Relaxed structures: BiW on amorphous ZrO2

The learned potential PET-MAD made the oxide and the electrode by melting and quenching. DFT then relaxed the atoms toward forces of 0.1 eV/Å.

A periodic stack of oxide and electrode (Bi24O84W23Zr42), relaxed in r2SCAN:
173
Lattice="10.5 0 0 0 10.5 0 0 0 27.3857" pbc="T T T"
O 6.95 5.849 0.041
Zr 3.609 3.068 0.114
Zr 1.304 6.46 0.355
Zr 9.693 9.809 0.689
Zr 10.283 2.846 0.808
O 8.362 8.093 0.792
Zr 7.038 1.541 1.044
O 0.695 4.712 1.096
O 0.519 0.884 1.161
O 5.466 3.148 1.177
O 3.701 0.817 1.261
O 0.488 8.189 1.251
O 5.262 8.581 1.332
O 8.226 3.287 1.418
O 7.963 10.334 1.725
Zr 6.965 4.884 1.85
O 5.06 6.026 1.835
O 2.808 3.137 1.999
O 2.344 6.466 2.205
Zr 7.263 8.44 2.399
O 2.791 9.137 2.449
Zr 2.076 0.57 2.47
O 7.756 6.425 2.826
Zr 4.071 7.571 2.818
O 0.137 2.917 2.909
O 6.14 1.355 2.992
Zr 4.564 2.834 3.249
Zr 1.515 4.521 3.171
Zr 1.079 8.006 3.333
O 0.172 6.157 3.506
O 0.597 10.019 3.512
O 6.08 4.249 3.608
O 8.771 8.545 3.723
O 5.698 8.247 3.932
O 3.062 1.368 4.029
O 8.71 1.098 4.089
O 3.363 4.407 4.142
O 2.797 7.527 4.518
O 8.65 4.614 4.643
Zr 9.019 6.609 4.626
Zr 9.735 2.8 4.862
Zr 6.811 1.096 4.985
O 1.008 3.973 5.101
Zr 9.733 10.078 5.12
O 5.172 2.434 5.21
O 0.179 8.089 5.359
Zr 6.597 4.399 5.55
O 7.172 6.635 5.689
O 5.28 10.397 5.842
Zr 3.493 0.901 5.946
O 10.485 1.227 5.91
O 7.695 2.661 5.926
Zr 6.126 8.411 5.9
O 7.765 9.81 5.877
Zr 2.966 4.341 6.189
O 4.909 4.872 6.418
Zr 2.513 7.878 6.479
O 2.357 9.876 6.469
O 4.46 7.901 6.793
O 2.867 2.492 6.898
O 2.111 5.943 7.153
Bi 9.222 5.437 7.798
Bi 0.061 2.834 8.542
W 1.263 5.636 9.242
Bi 3.833 3.993 9.471
Bi 9.542 8.076 9.806
Bi 2.245 8.266 9.762
Bi 5.437 7.722 10.095
W 9.582 5.189 10.568
Bi 1.767 0.869 10.818
Bi 4.845 0.607 10.85
W 1.274 3.833 11.071
Bi 9.08 2.358 11.417
W 3.663 5.846 11.538
Bi 6.838 5 11.589
W 1.183 6.558 11.863
Bi 7.614 9.43 11.958
W 3.522 2.957 12.198
W 3.503 8.727 12.321
W 9.044 6.848 12.554
W 5.719 7.472 13.027
W 1.066 2.268 13.395
W 9.764 4.479 13.387
W 3.248 0.695 13.477
W 2.041 4.609 13.647
Bi 0.757 8.88 13.558
Bi 5.912 2.147 13.731
W 4.829 4.925 13.669
W 3.102 6.95 14.192
W 7.382 5.8 14.506
Bi 8.938 1.833 14.806
W 0.2 6.222 14.9
Bi 8.216 8.482 14.929
Bi 4.791 9.203 14.99
W 3.477 2.718 15.239
Bi 1.56 0.555 15.857
W 0.808 3.407 15.883
W 5.72 4.171 16.018
W 8.781 4.402 16.172
W 2.817 5.066 16.171
Bi 2.11 7.863 16.759
Bi 5.412 1.563 17.304
Bi 7.098 6.424 17.358
Bi 0.244 5.665 17.816
Bi 9.448 2.142 17.948
Bi 2.504 2.502 18.18
W 7.057 3.671 18.175
Bi 4.382 4.967 18.507
O 7.035 3.78 20.177
O 5.202 6.84 20.442
O 0.687 8.155 20.593
O 8.697 6.011 20.823
O 5.651 1.27 21.16
O 2.224 5.867 21.232
Zr 0.15 6.363 21.196
O 3.55 2.709 21.301
O 0.21 4.166 21.341
Zr 6.962 7.075 21.272
O 7.24 9.022 21.253
O 1.887 0.78 21.376
O 8.409 1.952 21.475
Zr 5.476 3.435 21.467
Zr 8.671 3.876 21.649
Zr 0.989 9.633 21.823
Zr 3.803 7.075 21.866
O 3.276 9.08 21.866
Zr 3.835 0.634 21.99
Zr 2.174 3.973 22.019
Zr 7.362 0.381 22.065
O 9.542 10.004 22.285
O 6.879 4.957 22.409
O 4.055 4.856 22.722
O 5.678 7.334 22.841
O 10.41 6.452 23.153
O 5.988 2.76 23.295
O 5.66 10.448 23.434
O 9.03 3.71 23.708
O 3.348 1.329 23.799
O 3.274 7.142 23.882
O 1.053 9.261 23.889
O 1.664 4.141 23.97
O 7.98 0.743 24.127
Zr 9.474 9.816 24.29
Zr 6.504 4.587 24.434
O 7.865 8.481 24.412
Zr 5.801 8.567 24.367
O 0.007 1.092 24.836
Zr 3.297 5.18 24.817
Zr 10.193 5.287 24.846
Zr 5.415 1.591 24.949
O 8.103 5.766 24.939
O 5.244 6.016 25.192
Zr 2.333 8.339 25.22
O 4.118 9.383 25.218
Zr 8.868 2.305 25.253
O 4.476 3.525 25.286
Zr 1.97 1.222 25.385
O 1.624 6.332 25.595
O 6.952 2.922 25.666
O 9.932 3.709 26.225
O 9.626 9.111 26.218
O 3.886 1.366 26.284
Zr 8.167 7.371 26.311
O 6.13 8.148 26.337
O 2.027 10.047 26.444
O 9.96 6.424 26.581
O 1.711 2.608 26.81
O 6.061 0.536 26.892
O 3.417 5.121 27.032
O 3.224 7.802 27.119
O 8.888 1.361 27.198
Zr 5.028 6.622 27.269
Zr 4.235 9.901 27.33

A periodic stack of oxide and electrode (Bi24O84W23Zr42), relaxed in r2SCAN:
173
Lattice="10.5 0 0 0 10.5 0 0 0 27.8022" pbc="T T T"
Zr 6.897 5.557 0.095
O 5.804 9.765 0.341
Zr 7.096 1.027 0.419
Zr 1.999 3.096 0.367
O 2.962 1.255 0.583
Zr 9.365 3.371 0.62
O 0.569 4.724 0.931
O 2.908 6.494 1.267
O 0.138 7.326 1.417
Zr 9.079 8.876 1.448
O 0.303 2.163 1.461
O 7.751 2.804 1.649
O 8.626 5.2 1.589
Zr 2.022 8.507 1.785
O 3.34 3.445 1.893
O 5.866 5.105 1.89
O 5.729 1.248 2.046
O 0.403 9.762 2.09
O 8.43 0.249 2.277
O 3.435 9.872 2.491
Zr 3.81 1.441 2.568
Zr 3.853 5.339 2.653
O 8.044 7.859 2.727
Zr 0.035 5.745 2.807
Zr 10.441 0.965 3.137
Zr 7.392 4.411 3.126
O 1.901 1.552 3.607
O 1.763 5.022 3.639
O 2.306 7.862 3.649
O 4.681 6.895 3.69
O 6.018 9.619 3.75
Zr 7.079 0.927 3.81
O 6.271 2.984 3.927
O 9.311 4.673 4.019
O 8.95 1.979 4.125
Zr 4.177 8.916 4.25
O 10.346 7.079 4.382
O 4.134 4.374 4.548
O 4.261 1.047 4.578
Zr 7.235 8.14 4.552
O 7.096 5.894 4.684
O 8.244 9.891 4.87
O 0.335 0.07 5.069
Zr 2.233 0.967 5.536
Zr 2.054 4.255 5.544
Zr 1.533 7.464 5.574
O 2.831 9.452 5.648
Zr 5.252 2.797 5.727
Zr 5.058 6.007 5.659
O 0.705 2.696 5.817
Zr 9.144 5.789 5.804
O 5.489 8.003 5.774
O 6.95 1.643 5.878
O 3.071 6.192 6.129
Zr 9.124 2.303 6.153
O 3.218 2.65 6.335
O 0.64 5.549 6.268
O 8.421 7.679 6.267
Zr 9.546 9.555 6.393
O 5.619 4.436 6.746
O 8.694 4.118 6.759
O 0.569 8.42 6.957
O 9.291 0.742 7.375
Bi 1.957 0.179 8.988
Bi 4.05 8.51 9.062
Bi 6.311 0.174 9.402
Bi 3.586 2.751 9.752
Bi 7.641 3.677 10.037
Bi 9.258 9.697 10.554
W 3.982 0.151 11.337
Bi 0.496 3.619 11.28
Bi 6.553 7.409 11.426
W 0.958 0.717 11.647
W 5.747 2.124 11.648
Bi 4.427 4.984 11.711
Bi 2.642 7.877 11.726
W 8.864 1.882 11.961
Bi 9.573 6.343 12.166
W 6.989 10.346 12.245
W 2.857 2.268 12.608
W 7.164 4.437 12.756
W 4.928 8.902 13.346
W 2.368 10.251 13.536
W 9.708 10.311 13.562
W 4.987 0.909 13.879
W 9.317 4.103 14.023
W 7.568 1.897 14.121
W 4.828 3.454 14.067
Bi 1.882 4.436 14.326
W 0.302 1.881 14.449
Bi 6.225 6.812 14.756
Bi 9.482 7.792 14.945
W 6.991 9.628 14.868
Bi 2.684 7.651 15.065
W 6.842 4.222 15.522
W 2.967 1.862 15.558
W 1.062 10.127 15.711
W 4.096 10.158 15.969
W 8.837 0.409 16.167
W 6.112 1.721 16.255
W 8.875 3.093 16.408
Bi 4.281 4.259 16.943
Bi 10.43 5.473 16.999
Bi 0.816 2.025 17.577
Bi 6.631 9.265 17.65
Bi 2.868 8.654 17.998
Bi 7.652 5.126 18.212
Bi 10.177 9.296 18.186
Bi 4.09 1.416 18.331
Bi 7.77 1.773 18.726
O 4.521 9.428 20.695
O 7.999 8.716 20.758
O 0.686 5.119 20.941
O 1.431 8.126 21.297
O 5.645 2.532 21.368
O 3.329 4.541 21.413
O 8.493 3.341 21.529
Zr 9.812 8.498 21.535
Zr 2.211 6.131 21.742
Zr 6.289 9.143 21.654
Zr 3.039 9.385 22.023
O 9.849 10.402 22.036
Zr 9.805 4.591 22.208
O 9.135 6.509 22.151
Zr 3.983 2.927 22.285
O 2.832 1.062 22.351
O 3.678 7.405 22.544
O 7.045 0.164 22.759
Zr 6.943 3.067 22.79
O 6.502 7.569 22.907
O 4.717 9.552 23.321
O 5.434 4.349 23.416
O 1.492 6.041 23.625
O 9.534 8.486 23.707
O 1.642 9.584 23.748
Zr 8.956 0.074 23.798
O 0.185 3.684 23.887
O 8.217 4.596 23.914
O 5.245 2.074 23.993
Zr 8.22 6.698 24.02
Zr 1.875 1.036 24.196
O 2.87 3.142 24.16
O 7.926 1.949 24.286
Zr 4.837 7.486 24.252
Zr 5.839 0.263 24.591
O 10.389 1.172 24.737
Zr 0.962 7.875 24.893
Zr 1.687 4.51 25.082
O 9.877 6.375 25.209
O 7.558 9.771 25.186
Zr 9.219 3.127 25.319
O 4.134 5.718 25.28
O 2.963 7.899 25.307
Zr 4.819 3.703 25.36
O 6.75 6.986 25.367
O 3.209 0.649 25.555
O 5.118 9.095 25.753
O 0.569 3.301 26.482
O 1.593 6.02 26.504
O 5.699 1.252 26.58
O 3.157 3.798 26.691
O 6.167 4.176 26.703
O 0.262 8.288 26.666
Zr 6.869 8.601 26.806
O 8.817 4.718 26.875
O 8.555 2.089 27.046
Zr 3.461 6.854 27.036
Zr 4.063 10.43 27.245
Zr 10.169 6.361 27.299
O 5.46 6.944 27.607
O 8.248 7.278 27.742
O 8.261 9.889 27.704
O 3.005 8.751 27.799

A periodic stack of oxide and electrode (Bi24O84W23Zr42), relaxed in r2SCAN:
173
Lattice="10.5 0 0 0 10.5 0 0 0 27.6012" pbc="T T T"
O 5.891 7.856 0.004
O 2.089 2.504 0.1
Zr 6.838 2.693 0.287
O 8.659 3.715 0.359
Zr 3.27 4.331 0.381
O 0.63 8.527 0.538
Zr 6.586 9.702 0.548
O 4.709 2.64 0.597
O 4.871 5.501 0.653
O 10.396 1.122 0.925
O 1.987 5.789 1.026
O 7.683 1.029 1.07
O 8.637 9.258 1.226
O 2.353 0.129 1.281
O 5.066 0.269 1.457
O 7.279 6.321 1.463
O 0.37 3.611 1.789
O 9.889 6.136 1.82
Zr 5.098 7.082 1.894
O 3.654 8.447 2.011
O 6.731 3.438 2.232
Zr 1.647 1.925 2.257
O 3.037 3.745 2.428
Zr 1.537 8.98 2.353
Zr 8.774 4.253 2.469
O 6.392 8.709 2.487
Zr 9.109 0.481 2.647
Zr 8.311 7.587 2.784
Zr 4.963 2.655 3.036
Zr 1.384 5.123 3.076
O 0.725 0.329 3.209
O 1.595 7.151 3.346
Zr 4.572 9.968 3.329
O 3.384 1.239 3.356
O 9.087 2.384 3.372
O 9.972 8.761 3.355
O 7.936 5.647 3.685
O 5.061 6.64 3.838
O 5.865 1.077 3.92
O 10.147 4.706 4.189
O 2.747 9.332 4.221
O 1.414 2.634 4.3
O 8.23 10.421 4.327
O 4.874 3.621 4.75
O 2.252 5.303 4.925
O 7.949 7.767 4.863
Zr 1.791 0.502 5.173
O 5.409 9.339 5.206
Zr 10.081 2.876 5.414
Zr 1.927 7.452 5.353
Zr 8.707 5.842 5.522
Zr 5.492 7.31 5.596
Zr 9.53 9.169 5.553
Zr 6.78 0.27 5.711
O 10.301 0.885 5.721
O 10.324 7.072 5.843
Zr 2.747 3.569 6.045
O 8.372 3.866 6.05
O 1.077 9.228 6.081
O 2.98 1.563 6.257
O 3.665 7.303 6.309
Zr 6.028 3.79 6.387
O 6.675 5.821 6.351
O 6.476 1.899 6.749
O 0.885 3.589 6.738
O 8.095 9.702 6.81
O 4.296 4.061 7.269
Bi 8.824 6.167 9.216
Bi 6.199 7.952 9.234
Bi 7.955 10.35 9.9
Bi 3.845 5.73 10.02
Bi 0.999 4.334 10.418
Bi 10.484 8.523 10.619
Bi 3.45 8.811 10.708
Bi 8.027 3.304 10.773
Bi 4.826 2.909 10.972
W 6.781 5.933 11.402
Bi 2.111 1.754 12.018
W 9.516 5.986 12.039
W 7.671 8.388 12.002
W 1.905 6.445 12.34
Bi 5.662 0.082 12.351
W 4.247 5.202 12.959
W 4.97 7.741 13.268
W 1.254 4.186 13.382
W 6.45 3.67 13.487
W 9.025 3.739 13.451
W 9.746 8.033 13.527
Bi 9.499 0.891 13.562
Bi 2.307 9.116 13.618
W 7.287 6.381 13.803
W 4.095 2.589 14.125
W 7.318 9.315 14.381
W 2.558 6.498 14.821
W 10.347 5.843 14.889
W 6.835 1.502 14.992
W 4.75 0.232 15.11
W 5.308 5.52 15.394
Bi 1.755 1.114 15.582
W 2.509 4.07 15.618
W 7.904 4.455 15.785
W 5.462 8.023 15.761
W 10.318 3.392 15.855
W 8.114 7.279 16.062
Bi 0.874 8.056 16.643
Bi 8.958 10.2 16.614
Bi 4.673 2.458 17.176
Bi 3.399 6.147 17.609
Bi 7.946 2.348 17.752
Bi 9.962 5.539 17.874
Bi 4.149 9.688 17.866
Bi 1.444 2.657 18.161
Bi 6.592 5.605 18.174
Bi 7.033 8.684 18.524
O 1.255 6.855 20.563
O 4.243 1.721 20.854
O 1.982 10.208 20.977
O 6.562 4.002 21.092
O 3.698 4.91 21.084
O 9.516 8.938 21.203
Zr 4 10.305 21.313
O 6.057 9.981 21.365
O 0.17 2.032 21.695
O 9.331 5.254 21.72
Zr 4.717 3.382 21.777
Zr 2.8 6.538 21.756
Zr 0.311 0.007 21.887
Zr 10.344 7.124 21.897
O 4.074 8.084 21.942
Zr 7.578 9.08 22.109
O 6.639 7.048 22.204
Zr 7.367 5.136 22.377
Zr 10.411 3.7 22.661
O 1.13 5.408 22.917
O 1.256 8.096 22.996
O 8.649 0.167 23.107
O 3.713 0.352 23.272
O 8.888 7.572 23.383
O 3.587 3.111 23.498
O 5.792 4.621 23.546
O 8.613 3.417 23.591
O 1.074 0.16 23.709
O 6.14 1.762 23.662
Zr 5.143 7.338 23.735
O 3.488 6.178 23.764
O 6.603 9.133 24.007
Zr 2.373 1.593 24.36
Zr 8.14 1.61 24.413
O 1.028 3.194 24.355
Zr 5.195 0.008 24.691
O 3.992 8.708 24.703
Zr 2.013 5.16 24.836
Zr 1.786 8.843 24.837
Zr 5.266 3.291 24.998
O 6.62 6.822 25.169
Zr 8.303 8.103 25.173
O 4.06 1.691 25.57
O 10.273 8.959 25.573
O 1.587 6.965 25.751
O 3.54 4.368 25.923
O 2.218 0.071 25.969
O 9.614 1.524 26.019
O 6.749 1.805 25.971
O 7.926 9.753 26.371
O 6.367 4.247 26.45
O 0.637 4.699 26.539
O 8.834 6.751 26.671
O 5.137 10.184 26.661
Zr 6.821 6.095 27.126
Zr 9.787 10.097 27.182
Zr 10.47 2.921 27.326
Zr 3.649 0.807 27.526
Zr 0.299 6.544 27.594

A periodic stack of oxide and electrode (Bi24O84W23Zr42), relaxed in r2SCAN:
173
Lattice="10.5 0 0 0 10.5 0 0 0 26.8537" pbc="T T T"
Zr 0.359 7.331 0.023
O 6.043 3.997 0.122
Zr 7.185 8.854 0.138
Zr 3.558 9.723 0.143
Zr 7.655 5.46 0.217
O 8.05 0.185 0.256
O 8.602 3.302 0.267
Zr 6.78 2.018 0.382
Zr 4.133 6.113 0.549
O 2.141 6.247 0.685
O 10.358 1.479 1.038
O 8.277 7.45 1.206
O 0.55 3.947 1.319
O 2.569 0.384 1.385
O 3.819 8.127 1.389
O 10.491 9.233 1.377
O 5.241 1.585 1.717
O 3.41 4.318 1.77
O 0.185 6.696 2.027
O 6.118 9.242 1.993
O 8.004 4.83 2.166
O 5.46 6.272 2.169
O 7.651 1.97 2.299
Zr 9.313 3.148 2.293
Zr 0.932 0.401 2.529
Zr 1.6 5.248 2.516
Zr 3.909 2.608 2.834
Zr 9.484 8.033 3.006
Zr 6.702 0.369 3.185
Zr 4.793 8.067 3.206
O 8.515 9.86 3.328
O 2.206 1.738 3.592
O 10.13 1.719 3.625
Zr 6.678 5.356 3.572
O 2.865 6.737 3.615
O 10.349 4.321 3.733
O 5.217 3.884 3.884
O 0.517 9.487 4.04
O 8 6.939 4.088
O 5.034 1.317 4.311
O 2.481 4.174 4.371
O 3.47 9.174 4.464
O 6.047 9.283 4.518
O 0.078 6.978 4.684
O 5.434 6.647 4.801
O 7.597 1.272 4.994
Zr 0.853 2.867 4.969
O 7.657 4.193 4.993
Zr 1.889 7.921 4.962
Zr 9.339 0.248 5.138
Zr 3.834 5.357 5.367
Zr 9.378 5.425 5.482
Zr 6.073 2.732 5.553
Zr 7.196 7.884 5.92
Zr 4.761 10.229 5.898
O 0.243 1.308 6.079
O 8.65 9.175 6.119
O 0.103 4.181 6.323
O 2.7 6.709 6.291
O 4.892 4.13 6.465
O 8.192 6.402 6.747
O 5.458 1.314 6.851
O 5.718 8.833 7.006
Bi 2.494 10.129 8.246
Bi 2.476 2.633 8.647
Bi 6.667 9.543 9.043
Bi 9.619 2.057 9.184
Bi 5.278 1.881 9.827
Bi 2.438 7.426 9.928
Bi 10.248 9.58 9.897
Bi 10.025 5.829 10.173
Bi 5.931 6.914 10.343
W 4.301 9.63 10.77
W 0.975 3.506 10.851
Bi 3.631 4.744 11.087
W 2.779 1.13 11.392
Bi 8.425 3.439 11.532
Bi 7.25 0.104 11.997
W 1.64 9.459 12.177
W 0.204 1.521 12.274
W 3.664 7.458 12.618
W 1.36 6.287 12.683
Bi 9.533 8.034 12.744
W 6.312 8.04 12.979
Bi 4.952 2.357 13.155
W 1.869 3.642 13.281
W 4.522 9.978 13.335
W 4.065 5.097 13.941
W 8.686 1.768 13.97
W 2.301 0.92 14.095
Bi 6.883 5.314 14.26
W 10.185 10.256 14.552
W 2.174 8.877 14.732
Bi 10.122 5.104 14.76
W 6.917 10.308 14.869
W 0.396 2.436 15.111
W 2.198 6.325 15.142
W 4.948 7.687 15.064
W 7.878 8.135 15.105
W 3.179 2.935 15.534
W 4.208 10.293 15.934
W 4.244 5.188 16.403
Bi 10.474 8.116 16.658
Bi 8.5 1.572 16.81
Bi 1.607 0.588 17.048
Bi 5.393 2.319 17.225
Bi 6.797 6.316 17.199
Bi 1.501 4.316 17.398
Bi 3.27 7.865 17.512
Bi 6.462 9.492 17.593
O 0.395 10 20.268
O 7.324 2.225 20.354
O 0.512 2.982 20.368
O 7.743 5.641 20.442
O 5.424 7.318 20.355
O 2.921 1.27 20.659
O 0.208 6.59 20.666
O 5.63 10.261 20.684
O 4.906 4.296 20.942
Zr 7.46 0.319 20.995
O 2.882 8.158 20.954
Zr 6.957 3.929 21.178
Zr 0.774 1.225 21.27
Zr 0.28 4.728 21.326
Zr 0.842 8.406 21.282
Zr 4.041 6.384 21.385
Zr 7.14 7.214 21.367
O 8.279 8.941 21.513
O 2.425 4.863 21.607
Zr 3.839 10.078 21.554
Zr 3.494 2.97 21.686
O 9.346 1.162 21.993
O 8.876 4.108 22.29
O 1.952 9.991 22.568
O 5.701 6.357 22.698
O 1.699 2.394 22.783
O 4.243 1.28 22.892
O 7.077 0.381 22.993
O 6.568 3.226 23.044
O 0.142 8.466 23.243
O 0.471 5.252 23.29
O 3.254 6.946 23.29
O 8.227 7.003 23.255
O 4.644 9.137 23.283
Zr 8.391 2.088 23.583
O 3.786 3.769 23.598
Zr 8.706 9.08 23.725
Zr 2.316 5.282 24.127
Zr 9.062 5.366 24.096
Zr 2.207 8.668 24.274
Zr 5.445 0.319 24.438
Zr 5.288 7.364 24.507
O 9.234 0.371 24.578
Zr 2.644 1.951 24.568
O 9.534 3.317 24.67
Zr 5.554 3.78 24.823
O 6.778 8.904 24.77
O 7.255 5.042 24.989
O 3.232 10.477 25.019
O 1.406 6.842 25.122
O 6.923 1.905 25.152
O 4.328 5.493 25.366
O 4.497 2.135 25.487
O 1.876 3.769 25.463
O 0.948 1.369 25.604
O 3.784 8.039 25.656
O 9.226 8.558 25.796
O 9.561 5.751 26.134
O 1.352 9.149 26.126
Zr 0.152 3.1 26.363
Zr 10.092 10.429 26.436
O 6.151 6.983 26.489
O 5.457 10.27 26.466

A periodic stack of oxide and electrode (Bi24O84W23Zr42), relaxed in r2SCAN:
173
Lattice="10.5 0 0 0 10.5 0 0 0 27.2608" pbc="T T T"
Zr 2.073 6.924 0.089
Zr 9.451 9.937 0.231
Zr 2.07 2.063 0.315
Zr 7.296 2.228 0.445
O 0.579 8.65 0.521
Zr 9.58 4.994 0.774
O 0.479 0.752 1.024
O 5.662 9.325 1
O 3.129 0.51 1.085
O 3.05 8.35 1.07
O 0.737 3.337 1.302
O 3.471 5.808 1.313
O 0.776 5.949 1.328
O 5.756 1.331 1.502
O 3.315 3.197 1.604
O 8.576 3.437 1.632
O 5.796 3.984 1.579
O 5.973 6.817 1.633
O 8.43 0.774 1.734
O 8.29 8.692 1.658
Zr 1.692 9.754 1.999
O 8.72 5.993 2.358
Zr 2.096 4.603 2.539
Zr 6.814 10.066 2.519
Zr 9.996 2.014 2.566
Zr 4.189 7.58 2.58
Zr 6.803 5.404 2.823
Zr 5.058 2.517 3.052
O 0.393 8.663 3.341
O 0.999 0.866 3.45
Zr 9.067 7.75 3.406
O 2.927 9.095 3.548
O 2.583 6.474 3.58
O 5.419 8.884 3.645
O 0.427 4.033 3.71
O 6.464 1.109 3.875
O 5.136 6.242 3.904
O 3.393 3.951 4.125
O 6.301 3.836 4.186
O 3.862 1.322 4.271
O 7.923 9.273 4.256
O 9.2 1.619 4.393
O 7.563 6.682 4.387
O 10.299 6.729 4.886
Zr 1.598 7.783 4.852
Zr 6.161 7.788 5.282
Zr 3.904 9.965 5.349
Zr 0.346 0.755 5.421
Zr 0.109 4.781 5.512
Zr 3.89 5.626 5.473
Zr 7.55 0.595 5.587
O 3.857 7.827 5.668
O 1.676 9.644 5.732
Zr 3.207 2.499 5.841
O 1.177 2.567 5.958
O 8.688 4.515 5.95
O 1.918 5.783 6.043
O 5.936 9.717 6.086
Zr 6.773 4.115 6.171
O 5.811 6.066 6.391
O 9.29 0.067 6.452
O 4.436 3.91 6.534
O 6.913 2.199 6.591
O 3.55 0.816 6.763
Bi 10.312 3.837 8.629
Bi 9.879 7.551 8.923
Bi 10.484 0.5 9.079
Bi 6.071 8.464 9.569
Bi 7.344 4.614 9.656
Bi 6.626 1.262 9.92
Bi 2.245 6.647 10.192
Bi 2.46 9.993 10.695
W 8.553 9.773 10.831
W 9.249 2.534 11.016
W 10.055 5.36 11.038
W 8.069 7.033 11.225
Bi 1.733 3.131 11.552
W 0.302 8.172 11.739
Bi 5.188 6.327 11.871
W 0.156 0.623 12.224
Bi 5.344 2.712 12.462
W 6.328 9.139 12.451
W 7.637 4.487 12.636
W 7.818 1.227 12.722
W 1.276 5.953 12.89
W 8.83 9.144 13.226
W 9.791 3.476 13.473
W 9.385 6.493 13.498
Bi 3.901 10.433 13.64
W 6.927 7.252 14.04
W 0.839 8.996 14.238
W 1.397 1.181 14.375
Bi 3.26 7.504 14.676
Bi 2.171 3.901 14.751
W 6.948 10.262 14.826
W 9.491 0.717 14.877
W 7.325 2.503 14.987
Bi 5.436 4.661 15.049
W 8.212 5.314 15.532
W 0.29 5.881 15.681
W 9.191 8.255 15.685
W 9.639 3.121 16.043
Bi 5.161 1.096 16.588
Bi 6.2 8.018 16.705
Bi 1.294 8.434 17.159
Bi 1.217 1.218 17.309
Bi 8.603 0.147 17.546
Bi 2.869 5.783 17.488
Bi 7.392 3.607 17.773
Bi 8.779 6.679 18.105
Bi 0.488 4.173 18.347
O 1.701 9.967 20.551
O 6.758 6.252 20.69
O 10.123 5.531 21.098
O 2.526 6.463 21.096
O 4.583 8.94 21.098
O 1.356 3.19 21.255
O 6.792 10.195 21.324
O 9.738 1.627 21.387
O 7.743 3.382 21.449
O 4.418 4.164 21.359
Zr 2.643 8.38 21.445
Zr 1.236 1.075 21.549
Zr 6.426 7.973 21.599
Zr 9.688 3.803 21.928
Zr 6.178 4.758 21.909
Zr 7.823 1.235 22.049
Zr 2.585 4.603 21.955
O 3.179 1.108 22.341
O 8.337 7.912 22.425
Zr 4.926 10.48 22.536
O 5.927 1.793 22.635
Zr 10.072 6.819 22.619
O 0.947 8.366 22.657
O 5.281 6.616 22.77
O 8.822 5.226 23.374
O 1.195 5.552 23.354
O 3.366 8.882 23.403
O 8.681 0.04 23.497
O 6.067 8.987 23.521
O 1.034 0.554 23.566
O 10.484 3.068 23.669
O 2.81 3.568 23.841
O 6.207 4.362 23.95
O 8.006 2.306 24.095
Zr 2.758 1.558 24.392
Zr 8.262 8.768 24.39
O 4.653 0.791 24.512
Zr 4.687 7.545 24.506
O 9.945 7.652 24.593
Zr 1.328 9.03 24.602
Zr 6.088 2.384 24.655
Zr 9.774 1.433 24.774
Zr 1.109 4.343 24.939
O 6.986 7.082 24.98
Zr 7.784 5.193 25.162
O 2.402 7.513 25.434
O 10.233 10.013 25.548
O 1.171 2.308 25.722
O 2.6 10.467 25.778
O 9.804 4.638 25.994
O 5.093 8.803 25.985
O 4.944 6.139 26.222
O 6.349 1.074 26.277
O 3.884 2.5 26.349
O 6.688 3.685 26.322
O 7.9 9.115 26.387
O 2.377 4.875 26.484
O 8.935 1.497 26.616
Zr 4.61 0.091 26.823
O 7.986 6.04 27.107
Zr 6.595 7.691 27.131
Zr 4.423 4.461 27.218
